Relaxed surfaces of NaZrSe2 (R-3m)

Miller indices refer to the conventional cell with roughly a = 3.8 Å, c = 21.5 Å. A slab's termination, or an adsorbate's site, needn't be the most stable one. Unless it was free, the lattice is the bulk crystal's, which may come from another functional.

A (10-14) slab (6 Na, 12 Se and 6 Zr atoms), relaxed in r2SCAN:
24
Lattice="3.8291 0 0 0 8.3715 0 0 0 29.2443" pbc="T T F"
Na 1.915 3.168 7.44
Se 0 5.473 7.363
Se 0 0.796 7.538
Zr 1.915 7.304 7.962
Na 0 4.857 10.324
Zr 0 0.697 10.361
Se 1.915 2.662 10.365
Se 1.915 7.088 10.514
Zr 1.915 2.339 13.02
Se 0 0.427 13.115
Na 1.915 6.503 13.298
Se 0 4.29 13.353
Na 0 0.117 15.946
Se 1.915 2.331 15.891
Se 1.915 6.193 16.129
Zr 0 4.281 16.225
Se 0 7.903 18.73
Na 1.915 1.763 18.921
Se 0 3.958 18.879
Zr 1.915 5.923 18.884
Zr 0 7.688 21.282
Se 1.915 5.824 21.706
Na 0 3.452 21.804
Se 1.915 1.148 21.882

A (10-17) slab (14 Na, 28 Se and 14 Zr atoms), relaxed in r2SCAN:
56
Lattice="7.6582 0 0 -1.9145 10.5073 0 0 0 30.7044" pbc="T T F"
Na 5.741 10.025 7.526
Se 0.024 8.158 8.117
Se 3.807 8.153 8.12
Se 0.003 4.588 8.938
Se 3.827 4.601 8.943
Zr 1.911 6.522 9.04
Zr 5.748 6.511 9.03
Na 1.945 2.54 9.746
Na 5.714 2.542 9.747
Se 3.83 0.32 10.22
Se 0 0.372 10.199
Zr -0.002 9.003 10.847
Zr 3.831 9.003 10.844
Se 1.914 7.091 11.522
Se 5.744 7.084 11.506
Na 0.003 4.841 11.973
Na 3.826 4.845 11.974
Se 1.913 2.719 12.675
Se 5.745 2.718 12.675
Zr 0.001 0.693 12.865
Zr 3.827 0.711 12.885
Se 0.002 9.423 13.542
Se 3.827 9.424 13.539
Na 1.913 7.299 14.349
Na 5.745 7.3 14.343
Se -0.001 5.194 15.01
Se 3.83 5.194 14.999
Zr 1.916 3.295 15.352
Zr 5.742 3.292 15.352
Se 0.001 1.393 15.694
Se 3.828 1.393 15.706
Na -0.001 9.794 16.362
Na 3.831 9.795 16.355
Se 1.916 7.67 17.166
Se 5.742 7.671 17.162
Zr -0.001 5.894 17.839
Zr 3.831 5.876 17.819
Se 1.914 3.868 18.029
Se 5.745 3.868 18.029
Na -0.003 1.746 18.731
Na 3.832 1.742 18.73
Se 0 10.01 19.199
Se 3.829 10.003 19.183
Zr 1.913 8.09 19.86
Zr 5.745 8.09 19.858
Se 0 6.215 20.505
Se 3.829 6.266 20.484
Na 1.944 4.044 20.957
Na 5.713 4.046 20.958
Zr 1.91 0.076 21.675
Zr 5.747 0.064 21.665
Se -0.003 1.999 21.766
Se 3.832 1.986 21.761
Se 1.937 8.941 22.585
Se 5.72 8.936 22.587
Na 0.002 7.068 23.178

A (0001) slab (4 Na, 8 Se and 4 Zr atoms), relaxed in r2SCAN:
16
Lattice="3.8291 0 0 0 6.6322 0 0 0 29.2173" pbc="T T F"
Na 0 0.008 7.818
Se 0 2.245 9.435
Se 1.915 5.49 9.432
Zr 1.915 1.126 11.038
Zr 0 4.408 11.05
Se 0 0.006 12.659
Se 1.915 3.312 12.684
Na 0 2.205 14.616
Na 1.915 5.532 14.601
Se 0 4.426 16.534
Se 1.915 1.099 16.558
Zr 1.915 3.329 18.167
Zr 0 6.612 18.18
Se 0 2.248 19.785
Se 1.915 5.492 19.782
Na 1.915 1.097 21.399
